Relaxed structures from a DFT study of Ta at the Σ7 (0001) twist grain boundary in hcp Ru

They can include metastable forms and reference structures, such as a clean host or a free molecule. Learned potentials proposed many of the starting structures, and made any amorphous part.

A periodic cell (Ru251Ta), relaxed in r2SCAN with the first 42 atoms held:
252
Lattice="12.3917 0 0 -6.1959 10.7316 0 0 0 25.8435" pbc="T T T"
Ru 8.261 0 1.094
Ru 2.065 3.577 1.094
Ru -4.131 7.154 1.094
Ru 5.596 0.525 1.155
Ru 2.943 1.006 1.155
Ru 0.365 1.547 1.186
Ru 10.049 2.046 1.155
Ru 7.354 2.487 1.186
Ru 4.674 3.119 1.186
Ru -0.6 4.102 1.155
Ru 9.139 4.584 1.155
Ru 6.561 5.124 1.186
Ru 3.853 5.623 1.155
Ru 1.158 6.065 1.186
Ru -1.523 6.697 1.186
Ru 5.596 7.679 1.155
Ru 2.943 8.161 1.155
Ru 0.365 8.702 1.186
Ru -2.343 9.2 1.155
Ru -5.039 9.642 1.186
Ru 4.674 10.274 1.186
Ru 4.131 0 24.749
Ru 6.796 0.525 24.688
Ru 9.449 1.006 24.688
Ru -0.365 1.547 24.658
Ru 2.343 2.046 24.688
Ru 5.038 2.487 24.658
Ru 7.718 3.119 24.658
Ru -2.065 3.577 24.749
Ru 0.6 4.102 24.688
Ru 3.253 4.584 24.688
Ru 5.831 5.124 24.658
Ru 8.539 5.623 24.688
Ru -1.158 6.065 24.658
Ru 1.522 6.697 24.658
Ru 4.131 7.154 24.749
Ru 6.796 7.679 24.688
Ru -2.943 8.161 24.688
Ru -0.365 8.702 24.658
Ru 2.343 9.2 24.688
Ru 5.038 9.642 24.658
Ru -4.674 10.274 24.658
Ru 4.126 0 3.297
Ru 1.481 0.495 3.253
Ru 11.216 1.04 3.252
Ru 8.559 1.527 3.256
Ru 5.876 2.044 3.254
Ru 3.231 2.552 3.255
Ru 0.587 3.076 3.253
Ru 10.32 3.577 3.298
Ru 7.678 4.072 3.254
Ru 5.02 4.616 3.254
Ru 2.364 5.104 3.255
Ru -0.32 5.622 3.263
Ru -2.965 6.128 3.254
Ru 6.782 6.652 3.254
Ru 4.125 7.154 3.296
Ru 1.481 7.65 3.253
Ru -1.175 8.194 3.252
Ru -3.832 8.681 3.255
Ru 5.876 9.198 3.252
Ru 3.231 9.706 3.254
Ru 0.586 10.229 3.255
Ru 5.597 0.509 5.38
Ru 2.946 1.023 5.378
Ru 0.295 1.53 5.386
Ru 10.019 2.043 5.376
Ru 7.363 2.549 5.39
Ru 4.708 3.071 5.392
Ru 2.057 3.577 5.368
Ru -0.599 4.085 5.379
Ru 9.14 4.599 5.385
Ru 6.489 5.109 5.391
Ru 3.829 5.622 5.377
Ru 1.168 6.126 5.39
Ru -1.488 6.648 5.391
Ru 8.25 7.154 5.36
Ru 5.596 7.662 5.377
Ru 2.946 8.177 5.378
Ru 0.292 8.686 5.395
Ru -2.37 9.203 5.377
Ru -5.027 9.703 5.386
Ru 4.708 10.225 5.386
Ru 2.057 10.73 5.362
Ru 1.466 0.503 7.524
Ru 11.199 1.026 7.521
Ru 8.539 1.528 7.538
Ru 5.878 2.044 7.531
Ru 3.226 2.556 7.546
Ru 0.586 3.064 7.524
Ru 10.302 3.576 7.541
Ru 7.661 4.082 7.535
Ru 5.004 4.604 7.531
Ru 2.352 5.101 7.528
Ru -0.317 5.622 7.546
Ru -2.975 6.124 7.526
Ru 6.769 6.644 7.536
Ru 1.461 7.667 7.517
Ru -1.191 8.187 7.518
Ru -3.849 8.685 7.535
Ru 5.879 9.198 7.523
Ru 3.229 9.71 7.537
Ru 0.576 10.219 7.544
Ru 4.116 0.001 7.557
Ru 4.115 7.153 7.555
Ru 2.043 3.586 9.634
Ru -0.601 4.064 9.643
Ru 1.163 6.12 9.644
Ru 8.242 7.155 9.612
Ru 2.05 10.728 9.621
Ru 5.588 0.502 9.666
Ru 2.94 1.025 9.663
Ru 0.296 1.529 9.656
Ru 10.002 2.047 9.651
Ru 7.347 2.536 9.664
Ru 4.694 3.081 9.669
Ru 9.144 4.602 9.674
Ru 6.49 5.111 9.668
Ru 3.806 5.624 9.661
Ru -1.507 6.661 9.659
Ru 5.583 7.658 9.659
Ru 2.945 8.18 9.659
Ru 0.295 8.68 9.675
Ru -2.39 9.206 9.659
Ru -5.041 9.687 9.657
Ru 4.693 10.237 9.659
Ru 1.495 0.454 11.725
Ru 11.209 1.084 11.723
Ru 5.81 2.03 11.739
Ru 7.685 4.035 11.739
Ru 5.01 4.663 11.734
Ru 1.5 7.633 11.739
Ru -1.182 8.284 11.744
Ru 5.809 9.185 11.732
Ru 4.111 0.02 11.825
Ru 8.513 1.526 11.768
Ru 3.236 2.566 11.767
Ru 0.618 3.013 11.768
Ru 10.264 3.538 11.822
Ru 2.314 5.104 11.799
Ta -0.441 5.609 11.825
Ru -3.021 6.139 11.78
Ru 6.758 6.645 11.756
Ru 4.125 7.155 11.827
Ru -3.88 8.689 11.767
Ru 3.241 9.724 11.764
Ru 0.592 10.205 11.764
Ru 8.277 0.003 14.02
Ru 2.087 3.57 14.023
Ru -4.115 7.163 14.024
Ru 10.895 0.468 14.107
Ru 1.179 1.092 14.107
Ru 3.876 1.531 14.078
Ru 6.584 2.032 14.108
Ru 9.153 2.571 14.084
Ru -0.587 3.07 14.063
Ru 4.698 4.04 14.114
Ru 7.378 4.666 14.116
Ru -2.329 5.101 14.094
Ru 2.975 6.156 14.093
Ru 5.619 6.63 14.084
Ru -1.494 7.606 14.106
Ru 1.183 8.247 14.117
Ru 3.876 8.688 14.072
Ru 6.58 9.186 14.105
Ru -3.235 9.72 14.076
Ru -0.585 10.205 14.078
Ru 0.448 5.611 14.153
Ru 4.148 0 16.221
Ru 6.804 0.503 16.178
Ru 9.451 1.027 16.18
Ru -0.296 1.541 16.172
Ru 2.389 2.049 16.183
Ru 5.044 2.539 16.18
Ru 7.697 3.084 16.183
Ru -2.046 3.578 16.224
Ru 0.607 4.067 16.198
Ru 3.255 4.603 16.186
Ru 5.9 5.113 16.181
Ru 8.582 5.631 16.19
Ru -1.154 6.119 16.19
Ru 1.513 6.676 16.205
Ru 4.154 7.161 16.227
Ru 6.804 7.66 16.182
Ru -2.939 8.181 16.178
Ru -0.296 8.689 16.177
Ru 2.391 9.21 16.183
Ru 5.044 9.697 16.177
Ru -4.693 10.238 16.175
Ru 8.275 0.002 18.288
Ru 10.928 0.507 18.315
Ru 1.19 1.027 18.317
Ru 3.848 1.531 18.305
Ru 6.51 2.044 18.316
Ru 9.162 2.555 18.305
Ru -0.58 3.067 18.311
Ru 2.081 3.575 18.293
Ru 4.731 4.083 18.318
Ru 7.386 4.606 18.318
Ru -2.349 5.108 18.31
Ru 0.316 5.622 18.319
Ru 2.972 6.133 18.311
Ru 5.62 6.646 18.308
Ru -4.117 7.157 18.29
Ru -1.465 7.661 18.319
Ru 1.192 8.188 18.322
Ru 3.85 8.689 18.307
Ru 6.511 9.2 18.315
Ru -3.229 9.709 18.303
Ru -0.578 10.223 18.306
Ru 4.139 0 20.481
Ru 6.796 0.51 20.464
Ru 9.448 1.023 20.465
Ru -0.293 1.534 20.453
Ru 2.371 2.046 20.464
Ru 5.028 2.55 20.455
Ru 7.683 3.072 20.455
Ru -2.057 3.578 20.481
Ru 0.601 4.086 20.466
Ru 3.252 4.6 20.467
Ru 5.903 5.111 20.455
Ru 8.566 5.624 20.465
Ru -1.168 6.128 20.455
Ru 1.489 6.65 20.454
Ru 4.14 7.156 20.483
Ru 6.796 7.665 20.465
Ru -2.944 8.178 20.466
Ru -0.293 8.689 20.453
Ru 2.372 9.202 20.465
Ru 5.028 9.705 20.454
Ru -4.708 10.226 20.454
Ru 8.265 0 22.547
Ru 2.069 3.576 22.548
Ru -4.127 7.154 22.548
Ru 10.91 0.494 22.59
Ru 1.174 1.039 22.59
Ru 3.831 1.526 22.588
Ru 6.514 2.043 22.59
Ru 9.159 2.551 22.589
Ru -0.588 3.076 22.589
Ru 4.714 4.071 22.591
Ru 7.37 4.616 22.59
Ru -2.365 5.104 22.59
Ru 0.318 5.62 22.589
Ru 2.963 6.128 22.59
Ru 5.609 6.653 22.589
Ru -1.482 7.649 22.591
Ru 1.174 8.194 22.59
Ru 3.831 8.681 22.589
Ru 6.514 9.198 22.59
Ru -3.233 9.706 22.589
Ru -0.588 10.23 22.588

A periodic cell (Ru251Ta), relaxed in r2SCAN with the first 42 atoms held:
252
Lattice="12.3917 0 0 -6.1959 10.7316 0 0 0 25.8435" pbc="T T T"
Ru 8.261 0 1.094
Ru 2.065 3.577 1.094
Ru -4.131 7.154 1.094
Ru 5.596 0.525 1.155
Ru 2.943 1.006 1.155
Ru 0.365 1.547 1.186
Ru 10.049 2.046 1.155
Ru 7.354 2.487 1.186
Ru 4.674 3.119 1.186
Ru -0.6 4.102 1.155
Ru 9.139 4.584 1.155
Ru 6.561 5.124 1.186
Ru 3.853 5.623 1.155
Ru 1.158 6.065 1.186
Ru -1.523 6.697 1.186
Ru 5.596 7.679 1.155
Ru 2.943 8.161 1.155
Ru 0.365 8.702 1.186
Ru -2.343 9.2 1.155
Ru -5.039 9.642 1.186
Ru 4.674 10.274 1.186
Ru 4.131 0 24.749
Ru 6.796 0.525 24.688
Ru 9.449 1.006 24.688
Ru -0.365 1.547 24.658
Ru 2.343 2.046 24.688
Ru 5.038 2.487 24.658
Ru 7.718 3.119 24.658
Ru -2.065 3.577 24.749
Ru 0.6 4.102 24.688
Ru 3.253 4.584 24.688
Ru 5.831 5.124 24.658
Ru 8.539 5.623 24.688
Ru -1.158 6.065 24.658
Ru 1.522 6.697 24.658
Ru 4.131 7.154 24.749
Ru 6.796 7.679 24.688
Ru -2.943 8.161 24.688
Ru -0.365 8.702 24.658
Ru 2.343 9.2 24.688
Ru 5.038 9.642 24.658
Ru -4.674 10.274 24.658
Ru 4.128 0.005 3.298
Ru 1.486 0.497 3.253
Ru 11.22 1.043 3.253
Ru 8.564 1.531 3.256
Ru 5.88 2.047 3.253
Ru 3.235 2.554 3.254
Ru 0.59 3.079 3.263
Ru -2.066 3.58 3.296
Ru 7.681 4.074 3.253
Ru 5.024 4.62 3.253
Ru 2.366 5.108 3.254
Ru -0.315 5.625 3.253
Ru -2.961 6.133 3.253
Ru 6.786 6.656 3.254
Ru 4.129 7.157 3.297
Ru 1.484 7.651 3.254
Ru -1.172 8.198 3.253
Ru -3.829 8.685 3.255
Ru 5.88 9.201 3.252
Ru 3.235 9.709 3.255
Ru 0.59 10.234 3.255
Ru 8.26 0.006 5.362
Ru 5.605 0.514 5.379
Ru 2.951 1.03 5.384
Ru 0.302 1.539 5.389
Ru 10.031 2.053 5.383
Ru 7.373 2.555 5.389
Ru 4.718 3.078 5.387
Ru 2.064 3.585 5.366
Ru -0.591 4.093 5.38
Ru 9.146 4.606 5.375
Ru 6.496 5.117 5.387
Ru 3.833 5.63 5.377
Ru 1.176 6.131 5.394
Ru -1.48 6.658 5.386
Ru -4.132 7.161 5.36
Ru 5.604 7.669 5.377
Ru 2.952 8.183 5.378
Ru 0.301 8.695 5.391
Ru -2.363 9.208 5.378
Ru -5.019 9.708 5.389
Ru 4.714 10.23 5.388
Ru 1.483 0.514 7.52
Ru 11.203 1.038 7.515
Ru 8.559 1.543 7.543
Ru 5.893 2.052 7.526
Ru 3.244 2.558 7.529
Ru 10.316 3.58 7.54
Ru 7.67 4.094 7.524
Ru 5.016 4.614 7.526
Ru 2.358 5.123 7.532
Ru -0.301 5.638 7.52
Ru -2.956 6.142 7.534
Ru 6.784 6.657 7.535
Ru 1.477 7.668 7.532
Ru -1.18 8.199 7.524
Ru -3.835 8.694 7.537
Ru 5.891 9.21 7.525
Ru 3.238 9.719 7.538
Ru 0.589 10.233 7.542
Ru 4.125 0.013 7.56
Ru 0.587 3.079 7.556
Ru 4.129 7.166 7.553
Ru 8.262 0.012 9.622
Ru 0.308 1.534 9.645
Ru 2.068 3.59 9.625
Ru -0.607 4.107 9.648
Ru -1.492 6.684 9.649
Ru -4.132 7.164 9.616
Ru 5.604 0.513 9.662
Ru 2.953 1.047 9.678
Ru 10.032 2.064 9.675
Ru 7.37 2.552 9.657
Ru 4.712 3.092 9.66
Ru 9.153 4.616 9.655
Ru 6.505 5.126 9.659
Ru 3.83 5.64 9.659
Ru 1.168 6.125 9.672
Ru 5.605 7.673 9.66
Ru 2.96 8.191 9.661
Ru 0.314 8.702 9.665
Ru -2.372 9.221 9.662
Ru -5.026 9.704 9.663
Ru 4.707 10.249 9.66
Ru 1.541 0.452 11.749
Ru 11.22 1.085 11.749
Ru 5.856 2.04 11.724
Ru 7.708 4.059 11.723
Ru 5.041 4.68 11.732
Ru -0.382 5.669 11.733
Ru 1.523 7.636 11.733
Ru -1.159 8.269 11.732
Ru 5.825 9.203 11.734
Ru 4.136 0.01 11.83
Ru 8.527 1.55 11.769
Ru 3.295 2.578 11.79
Ta 0.621 3.104 11.845
Ru 10.285 3.601 11.836
Ru 2.365 5.151 11.77
Ru -2.943 6.165 11.76
Ru 6.79 6.645 11.76
Ru 4.143 7.172 11.824
Ru -3.857 8.689 11.762
Ru 3.251 9.738 11.763
Ru 0.598 10.221 11.765
Ru 8.262 7.144 14.015
Ru 2.067 10.719 14.018
Ru 10.87 0.446 14.126
Ru 1.153 1.075 14.115
Ru 3.851 1.52 14.094
Ru 6.546 2.015 14.113
Ru 9.138 2.558 14.08
Ru -0.648 3.014 14.112
Ru 2.119 3.567 14.067
Ru 4.678 4.023 14.107
Ru 7.361 4.649 14.11
Ru -2.346 5.096 14.076
Ru 0.376 5.572 14.093
Ru 2.952 6.135 14.092
Ru 5.598 6.615 14.077
Ru -1.518 7.593 14.103
Ru 1.159 8.221 14.111
Ru 3.854 8.679 14.077
Ru 6.56 9.177 14.108
Ru -3.251 9.716 14.075
Ru -0.598 10.188 14.078
Ru 6.787 0.487 16.181
Ru 9.431 1.013 16.187
Ru -0.31 1.511 16.202
Ru 2.37 2.029 16.193
Ru 5.026 2.528 16.185
Ru 7.68 3.07 16.178
Ru 10.324 3.568 16.239
Ru 0.592 4.066 16.186
Ru 3.245 4.597 16.197
Ru 5.888 5.101 16.18
Ru 8.567 5.618 16.179
Ru -1.164 6.1 16.174
Ru 1.485 6.644 16.178
Ru 4.136 7.145 16.223
Ru 6.79 7.644 16.178
Ru -2.956 8.167 16.175
Ru -0.313 8.672 16.178
Ru 2.369 9.193 16.178
Ru 5.026 9.678 16.184
Ru -4.707 10.221 16.187
Ru -2.062 10.716 16.225
Ru 10.911 0.493 18.324
Ru 1.179 1.014 18.324
Ru 3.836 1.519 18.309
Ru 6.498 2.033 18.317
Ru 9.145 2.543 18.309
Ru -0.59 3.057 18.311
Ru 2.066 3.567 18.294
Ru 4.721 4.073 18.319
Ru 7.374 4.595 18.317
Ru -2.361 5.1 18.305
Ru 0.303 5.609 18.317
Ru 2.955 6.123 18.306
Ru 5.607 6.636 18.305
Ru 8.263 7.145 18.286
Ru -1.478 7.648 18.314
Ru 1.178 8.171 18.315
Ru 3.833 8.675 18.306
Ru 6.499 9.186 18.319
Ru -3.241 9.696 18.306
Ru -0.59 10.211 18.306
Ru 2.064 10.72 18.289
Ru 6.787 0.502 20.465
Ru 9.439 1.016 20.467
Ru -0.301 1.525 20.456
Ru 2.364 2.039 20.465
Ru 5.02 2.543 20.456
Ru 7.675 3.065 20.454
Ru 10.327 3.571 20.483
Ru 0.592 4.081 20.464
Ru 3.245 4.594 20.466
Ru 5.896 5.105 20.455
Ru 8.559 5.617 20.464
Ru -1.176 6.12 20.453
Ru 1.48 6.642 20.454
Ru 4.132 7.148 20.482
Ru 6.788 7.656 20.464
Ru -2.952 8.17 20.465
Ru -0.3 8.68 20.452
Ru 2.362 9.194 20.466
Ru 5.02 9.696 20.455
Ru -4.715 10.219 20.456
Ru -2.064 10.724 20.482
Ru 2.065 3.573 22.548
Ru 8.261 7.15 22.547
Ru 2.065 10.727 22.547
Ru 10.906 0.49 22.592
Ru 1.171 1.035 22.591
Ru 3.827 1.523 22.589
Ru 6.51 2.04 22.59
Ru 9.155 2.548 22.59
Ru -0.592 3.072 22.589
Ru 4.71 4.068 22.59
Ru 7.367 4.613 22.591
Ru -2.369 5.1 22.589
Ru 0.314 5.616 22.59
Ru 2.959 6.124 22.59
Ru 5.605 6.65 22.589
Ru -1.486 7.645 22.59
Ru 1.17 8.19 22.59
Ru 3.827 8.677 22.589
Ru 6.51 9.194 22.591
Ru -3.237 9.701 22.59
Ru -0.591 10.226 22.589

A periodic cell (Ru251Ta), relaxed in r2SCAN with the first 42 atoms held:
252
Lattice="12.3917 0 0 -6.1959 10.7316 0 0 0 25.8435" pbc="T T T"
Ru 8.261 0 1.094
Ru 2.065 3.577 1.094
Ru -4.131 7.154 1.094
Ru 5.596 0.525 1.155
Ru 2.943 1.006 1.155
Ru 0.365 1.547 1.186
Ru 10.049 2.046 1.155
Ru 7.354 2.487 1.186
Ru 4.674 3.119 1.186
Ru -0.6 4.102 1.155
Ru 9.139 4.584 1.155
Ru 6.561 5.124 1.186
Ru 3.853 5.623 1.155
Ru 1.158 6.065 1.186
Ru -1.523 6.697 1.186
Ru 5.596 7.679 1.155
Ru 2.943 8.161 1.155
Ru 0.365 8.702 1.186
Ru -2.343 9.2 1.155
Ru -5.039 9.642 1.186
Ru 4.674 10.274 1.186
Ru 4.131 0 24.749
Ru 6.796 0.525 24.688
Ru 9.449 1.006 24.688
Ru -0.365 1.547 24.658
Ru 2.343 2.046 24.688
Ru 5.038 2.487 24.658
Ru 7.718 3.119 24.658
Ru -2.065 3.577 24.749
Ru 0.6 4.102 24.688
Ru 3.253 4.584 24.688
Ru 5.831 5.124 24.658
Ru 8.539 5.623 24.688
Ru -1.158 6.065 24.658
Ru 1.522 6.697 24.658
Ru 4.131 7.154 24.749
Ru 6.796 7.679 24.688
Ru -2.943 8.161 24.688
Ru -0.365 8.702 24.658
Ru 2.343 9.2 24.688
Ru 5.038 9.642 24.658
Ru -4.674 10.274 24.658
Ru 4.13 0.001 3.298
Ru 1.485 0.496 3.253
Ru 11.221 1.041 3.254
Ru 8.564 1.528 3.255
Ru 5.881 2.044 3.254
Ru 3.236 2.552 3.255
Ru 0.591 3.076 3.255
Ru -2.066 3.578 3.305
Ru 7.682 4.071 3.254
Ru 5.025 4.617 3.253
Ru 2.368 5.104 3.254
Ru -0.316 5.622 3.254
Ru -2.96 6.129 3.255
Ru 6.787 6.654 3.253
Ru 4.13 7.155 3.296
Ru 1.485 7.65 3.253
Ru -1.172 8.194 3.254
Ru -3.828 8.682 3.256
Ru 5.881 9.199 3.253
Ru 3.235 9.707 3.253
Ru 0.591 10.231 3.255
Ru 8.26 -0.001 5.361
Ru 5.605 0.509 5.379
Ru 2.954 1.022 5.379
Ru 0.302 1.534 5.394
Ru 10.031 2.046 5.38
Ru 7.374 2.55 5.393
Ru 4.718 3.072 5.389
Ru 2.068 3.577 5.361
Ru -0.59 4.088 5.38
Ru 9.148 4.6 5.38
Ru 6.497 5.111 5.388
Ru 3.834 5.624 5.375
Ru 1.179 6.128 5.387
Ru -1.479 6.65 5.393
Ru -4.13 7.157 5.361
Ru 5.606 7.664 5.376
Ru 2.953 8.178 5.376
Ru 0.302 8.688 5.389
Ru -2.361 9.202 5.379
Ru -5.018 9.704 5.389
Ru 4.718 10.226 5.387
Ru 1.477 0.508 7.531
Ru 11.222 1.027 7.518
Ru 8.552 1.533 7.529
Ru 5.895 2.045 7.531
Ru 3.244 2.555 7.539
Ru 0.592 3.065 7.529
Ru 7.669 4.078 7.518
Ru 5.016 4.606 7.525
Ru 2.361 5.109 7.535
Ru -0.305 5.63 7.518
Ru -2.95 6.137 7.529
Ru 6.786 6.647 7.534
Ru 1.48 7.663 7.525
Ru -1.178 8.182 7.531
Ru -3.835 8.689 7.539
Ru 5.895 9.197 7.525
Ru 3.242 9.711 7.534
Ru 0.589 10.223 7.539
Ru 4.13 0.001 7.558
Ru -2.066 3.578 7.569
Ru 4.13 7.155 7.551
Ru 8.261 0.002 9.616
Ru 2.064 3.578 9.616
Ru -4.129 7.155 9.616
Ru 5.603 0.503 9.664
Ru 2.961 1.025 9.664
Ru 0.312 1.537 9.674
Ru 10.025 2.038 9.653
Ru 7.37 2.54 9.674
Ru 4.711 3.086 9.662
Ru -0.58 4.087 9.653
Ru 9.143 4.61 9.653
Ru 6.506 5.114 9.658
Ru 3.824 5.629 9.657
Ru 1.175 6.119 9.658
Ru -1.487 6.658 9.674
Ru 5.606 7.653 9.658
Ru 2.963 8.184 9.657
Ru 0.316 8.688 9.662
Ru -2.367 9.207 9.664
Ru -5.026 9.692 9.662
Ru 4.711 10.233 9.658
Ru 1.527 0.448 11.734
Ru 11.261 1.052 11.748
Ru 5.819 2.033 11.735
Ru 7.671 4.033 11.747
Ru 5.028 4.673 11.729
Ru -0.344 5.653 11.748
Ru 1.532 7.62 11.728
Ru -1.152 8.256 11.735
Ru 5.831 9.176 11.729
Ru 4.13 0.001 11.834
Ru 8.511 1.516 11.775
Ru 3.258 2.571 11.762
Ru 0.627 3.038 11.775
Ru 2.344 5.109 11.761
Ru -2.943 6.181 11.775
Ru 6.795 6.633 11.76
Ru 4.13 7.156 11.821
Ru -3.855 8.692 11.762
Ru 3.251 9.725 11.761
Ru 0.596 10.204 11.761
Ta -2.066 3.578 11.871
Ru 2.065 3.576 14.018
Ru 8.259 7.152 14.017
Ru 2.065 10.729 14.018
Ru 10.867 0.456 14.124
Ru 1.151 1.093 14.106
Ru 3.847 1.531 14.079
Ru 6.568 2.027 14.106
Ru 9.123 2.549 14.113
Ru -0.577 3.044 14.113
Ru 4.681 4.036 14.109
Ru 7.354 4.665 14.124
Ru -2.353 5.13 14.114
Ru 0.364 5.601 14.124
Ru 2.941 6.145 14.075
Ru 5.596 6.624 14.075
Ru -1.527 7.602 14.105
Ru 1.155 8.231 14.11
Ru 3.853 8.685 14.075
Ru 6.553 9.187 14.11
Ru -3.252 9.717 14.079
Ru -0.597 10.207 14.079
Ru 6.787 0.5 16.181
Ru 9.434 1.015 16.198
Ru -0.314 1.523 16.195
Ru 2.367 2.048 16.181
Ru 5.023 2.535 16.178
Ru 7.673 3.084 16.194
Ru 10.326 3.575 16.218
Ru 0.597 4.082 16.199
Ru 3.24 4.601 16.181
Ru 5.88 5.112 16.179
Ru 8.555 5.628 16.199
Ru -1.165 6.119 16.194
Ru 1.488 6.657 16.179
Ru 4.13 7.152 16.219
Ru 6.785 7.657 16.181
Ru -2.959 8.177 16.181
Ru -0.315 8.687 16.178
Ru 2.365 9.2 16.181
Ru 5.022 9.689 16.179
Ru -4.709 10.234 16.178
Ru -2.065 10.73 16.219
Ru 10.911 0.503 18.318
Ru 1.178 1.024 18.319
Ru 3.833 1.528 18.305
Ru 6.494 2.041 18.319
Ru 9.148 2.553 18.309
Ru -0.593 3.066 18.31
Ru 2.069 3.574 18.293
Ru 4.716 4.08 18.316
Ru 7.371 4.603 18.318
Ru -2.362 5.106 18.309
Ru 0.301 5.619 18.318
Ru 2.954 6.129 18.305
Ru 5.603 6.645 18.306
Ru -4.133 7.157 18.293
Ru -1.48 7.661 18.319
Ru 1.176 8.18 18.316
Ru 3.832 8.682 18.305
Ru 6.496 9.196 18.316
Ru -3.244 9.708 18.305
Ru -0.594 10.22 18.306
Ru 2.061 10.726 18.293
Ru 6.786 0.508 20.466
Ru 9.439 1.021 20.467
Ru -0.302 1.531 20.456
Ru 2.362 2.044 20.466
Ru 5.018 2.549 20.455
Ru 7.673 3.071 20.456
Ru 10.326 3.576 20.48
Ru 0.591 4.086 20.466
Ru 3.243 4.599 20.467
Ru 5.893 5.11 20.453
Ru 8.557 5.622 20.467
Ru -1.176 6.126 20.456
Ru 1.479 6.648 20.453
Ru 4.13 7.153 20.482
Ru 6.786 7.662 20.466
Ru -2.953 8.177 20.466
Ru -0.302 8.687 20.455
Ru 2.362 9.199 20.466
Ru 5.018 9.702 20.453
Ru -4.718 10.224 20.455
Ru -2.066 10.73 20.482
Ru 8.26 -0.001 22.548
Ru 2.064 3.576 22.548
Ru 8.26 7.153 22.548
Ru 10.905 0.493 22.591
Ru 1.17 1.038 22.59
Ru 3.826 1.526 22.589
Ru 6.509 2.042 22.59
Ru 9.155 2.551 22.59
Ru -0.593 3.075 22.589
Ru 4.71 4.071 22.59
Ru 7.366 4.615 22.591
Ru -2.369 5.102 22.59
Ru 0.314 5.62 22.59
Ru 2.959 6.127 22.59
Ru 5.604 6.652 22.589
Ru -1.487 7.648 22.59
Ru 1.17 8.193 22.591
Ru 3.826 8.68 22.589
Ru 6.509 9.197 22.591
Ru -3.238 9.705 22.59
Ru -0.593 10.229 22.589
